Relaxed structures: Pnnm CuSe2(010) on I4/mmm La2O2Te(103)

6 cells of CuSe2(010) on 3 of La2O2Te(103), with [001] along [3-3-1]; the film is strained by +2.0% and −3.2% in the plane and +1.1% along its normal. The learned potential PET-MAD placed the film on the substrate, for up to three pairs of terminations. DFT then relaxed up to 6 Å on each side of the interface, with the rest of the substrate held and the rest of the film rigid, and the same atoms of each slab alone.

The interface (24 Cu, 42 La, 42 O, 48 Se and 21 Te atoms), relaxed in r2SCAN+rVV10:
177
Lattice="-6.1695 -8.9872 0 6.1695 -8.9872 0 0 0 46.08" pbc="T T F"
O -2.055 -13.928 6.852
O 2.058 -13.928 6.852
O 0.001 -4.941 6.852
Te -2.063 -10.045 7.519
Te 2.049 -10.045 7.519
La -4.116 -7.216 7.523
La -0.003 -7.216 7.523
La 4.11 -7.216 7.523
Te -0.007 -1.058 7.519
La -0.006 -13.069 7.552
La -2.062 -4.082 7.552
La 2.051 -4.082 7.552
O -0.001 -15.304 8.267
O -2.057 -6.317 8.267
O 2.056 -6.317 8.267
O -4.112 -7.657 9.781
O 0.001 -7.657 9.781
O 4.114 -7.657 9.781
La -4.115 -9.977 10.387
La -0.002 -9.977 10.387
La 4.111 -9.977 10.387
Te -2.056 -12.877 10.463
Te 2.057 -12.877 10.463
Te 0 -3.889 10.463
La -0.001 -15.802 10.618
La -2.058 -6.815 10.618
La 2.055 -6.815 10.618
O -2.057 -9.073 11.244
O 2.056 -9.073 11.244
O 0 -0.086 11.244
O -4.113 -10.468 12.723
O 0 -10.468 12.723
O 4.113 -10.468 12.723
La 0 -12.749 13.398
La -2.057 -3.762 13.398
La 2.057 -3.762 13.398
La -2.056 -9.599 13.544
La 2.056 -9.599 13.544
Te -4.113 -6.681 13.471
Te 0 -6.681 13.471
Te 4.113 -6.681 13.471
La 0 -0.612 13.544
O -2.057 -11.88 14.218
O 2.057 -11.88 14.218
O 0 -2.893 14.218
O 0 -13.292 15.714
O -2.057 -4.305 15.714
O 2.057 -4.305 15.714
La 0 -15.573 16.388
La -2.057 -6.586 16.388
La 2.057 -6.586 16.388
La -2.057 -12.423 16.534
La 2.057 -12.423 16.534
Te -4.113 -9.504 16.462
Te 0 -9.504 16.462
Te 4.113 -9.504 16.462
La 0 -3.435 16.534
O -2.056 -14.704 17.209
O 2.057 -14.704 17.209
O 0 -5.716 17.209
O 0 -16.115 18.705
O -2.056 -7.128 18.705
O 2.056 -7.128 18.705
La -2.057 -9.409 19.379
La 2.057 -9.409 19.379
La 0 -0.422 19.379
Te 0 -12.328 19.452
La -4.113 -6.259 19.525
La 0 -6.259 19.525
La 4.113 -6.259 19.525
Te -2.056 -3.34 19.452
Te 2.057 -3.34 19.452
O -4.113 -8.54 20.2
O 0 -8.54 20.2
O 4.113 -8.54 20.2
O 2.063 -9.95 21.68
O -2.063 -9.945 21.677
O -0.009 -0.963 21.688
Te -0.004 -15.152 22.423
La -2.062 -12.214 22.382
La 2.053 -12.222 22.382
Te 2.048 -6.144 22.45
La -0.003 -3.232 22.398
La -4.123 -9.059 22.521
La 0.002 -9.069 22.51
La 4.112 -9.064 22.526
Te -2.056 -6.144 22.474
O -0.002 -11.353 23.178
O -4.125 -11.343 23.188
O 4.111 -11.345 23.211
O -2.079 -12.683 24.707
O 2.059 -12.707 24.701
O 0.001 -3.715 24.735
Te -2.049 -8.912 25.33
Te 2.002 -8.925 25.399
La 4.1 -6.026 25.377
La 2.047 -14.942 25.473
La -0.01 -11.881 25.515
La 4.096 -11.852 25.525
La -4.106 -11.849 25.516
Te -6.133 -8.989 25.493
La -0.022 -5.949 25.514
O -0.054 -14.166 25.861
O 2.1 -5.166 26.067
O -2.071 -5.095 26.082
Se -0.992 -16.155 28.312
Se 1.487 -13.288 28.314
Se -3.02 -10.188 28.343
Se 0.968 -4.131 28.306
Se 3.308 -10.257 28.423
Se -0.758 -7.211 28.425
Se -0.576 -11.92 28.783
Cu 1.247 -15.533 29.239
Cu -2.927 -12.524 29.179
Cu -0.788 -9.523 29.167
Cu 5.416 -9.456 29.305
Cu 1.369 -6.561 29.348
Cu 3.478 -12.541 29.365
Se 1.618 -9.067 29.606
Se -2.448 -6.022 29.627
Se -4.581 -8.976 29.711
Se 3.667 -5.938 29.733
Se -0.429 -2.927 29.8
Se 0.549 -14.927 31.534
Se -3.543 -11.937 31.523
Se -1.499 -8.992 31.523
Se 2.582 -11.957 31.61
Se 4.657 -8.932 31.596
Se 0.548 -5.952 31.586
Cu -3.847 -9.493 32.204
Cu 2.336 -9.502 32.21
Cu -1.766 -6.535 32.201
Cu 4.388 -6.511 32.207
Cu 0.296 -3.516 32.27
Cu 0.343 -12.567 32.404
Se -2.003 -13.08 32.88
Se 0.047 -10.131 32.865
Se -4.075 -7.072 32.909
Se 2.085 -7.1 32.941
Se -2.038 -4.115 32.961
Se 0.029 -1.086 32.964
Se -0.991 -16.096 34.685
Se 1.065 -13.1 34.685
Se -3.048 -10.104 34.685
Se 3.122 -10.104 34.685
Se -0.991 -7.109 34.685
Se 1.065 -4.113 34.685
Cu 1.32 -15.523 35.422
Cu -2.793 -12.527 35.422
Cu 3.377 -12.527 35.422
Cu -0.736 -9.532 35.422
Cu 5.433 -9.532 35.422
Cu 1.32 -6.536 35.422
Se -0.461 -11.973 36.059
Se -4.574 -8.977 36.059
Se 1.595 -8.977 36.059
Se -2.518 -5.981 36.059
Se 3.652 -5.981 36.059
Se -0.461 -2.985 36.059
Se 0.62 -15.016 37.981
Se -3.493 -12.02 37.981
Se 2.677 -12.02 37.981
Se -1.436 -9.024 37.981
Se 4.733 -9.024 37.981
Se 0.62 -6.028 37.981
Cu 0.263 -12.515 38.339
Cu -3.85 -9.519 38.339
Cu 2.32 -9.519 38.339
Cu -1.793 -6.524 38.339
Cu 4.376 -6.524 38.339
Cu 0.263 -3.528 38.339
Se -1.905 -13.191 39.272
Se 0.151 -10.195 39.272
Se -3.961 -7.199 39.272
Se 2.208 -7.199 39.272
Se -1.905 -4.203 39.272
Se 0.152 -1.208 39.272

The strained slab of Pnnm CuSe2(010) alone (24 Cu and 48 Se atoms), relaxed in r2SCAN+rVV10:
72
Lattice="-6.1695 -8.9872 0 6.1695 -8.9872 0 0 0 24" pbc="T T F"
Se -0.883 -16.172 6.537
Se 1.173 -13.177 6.537
Se -2.94 -10.181 6.538
Se 3.229 -10.181 6.538
Se -0.883 -7.185 6.537
Se 1.173 -4.189 6.538
Cu 1.291 -15.494 7.464
Cu -2.822 -12.498 7.463
Cu 3.347 -12.498 7.464
Cu -0.767 -9.501 7.464
Cu 5.403 -9.501 7.464
Cu 1.29 -6.506 7.464
Se -0.429 -11.992 7.827
Se -4.542 -8.997 7.829
Se 1.627 -8.997 7.829
Se -2.486 -6.001 7.828
Se 3.684 -6.001 7.828
Se -0.429 -3.005 7.828
Se 0.548 -14.953 9.762
Se -3.564 -11.958 9.762
Se 2.604 -11.958 9.762
Se -1.508 -8.962 9.762
Se 4.661 -8.962 9.762
Se 0.548 -5.966 9.762
Cu 0.281 -12.518 10.42
Cu -3.834 -9.521 10.416
Cu 2.336 -9.521 10.416
Cu -1.777 -6.525 10.417
Cu 4.392 -6.525 10.416
Cu 0.28 -3.529 10.415
Se -2.03 -13.091 11.123
Se 0.027 -10.095 11.122
Se -4.086 -7.099 11.122
Se 2.083 -7.1 11.122
Se -2.029 -4.104 11.122
Se 0.027 -1.108 11.123
Se -1.001 -16.088 12.866
Se 1.055 -13.093 12.866
Se -3.058 -10.097 12.866
Se 3.112 -10.097 12.866
Se -1.002 -7.101 12.866
Se 1.055 -4.106 12.866
Cu 1.31 -15.516 13.603
Cu -2.803 -12.52 13.603
Cu 3.366 -12.52 13.603
Cu -0.747 -9.524 13.603
Cu 5.423 -9.524 13.603
Cu 1.31 -6.529 13.603
Se -0.472 -11.965 14.24
Se -4.585 -8.97 14.24
Se 1.585 -8.97 14.24
Se -2.528 -5.974 14.24
Se 3.641 -5.974 14.24
Se -0.472 -2.978 14.24
Se 0.61 -15.008 16.163
Se -3.503 -12.013 16.163
Se 2.666 -12.013 16.163
Se -1.447 -9.017 16.163
Se 4.723 -9.017 16.163
Se 0.61 -6.021 16.163
Cu 0.253 -12.508 16.52
Cu -3.86 -9.512 16.52
Cu 2.309 -9.512 16.52
Cu -1.804 -6.516 16.52
Cu 4.366 -6.516 16.52
Cu 0.253 -3.521 16.52
Se -1.915 -13.184 17.454
Se 0.141 -10.188 17.454
Se -3.972 -7.192 17.454
Se 2.198 -7.192 17.454
Se -1.915 -4.196 17.454
Se 0.141 -1.2 17.454
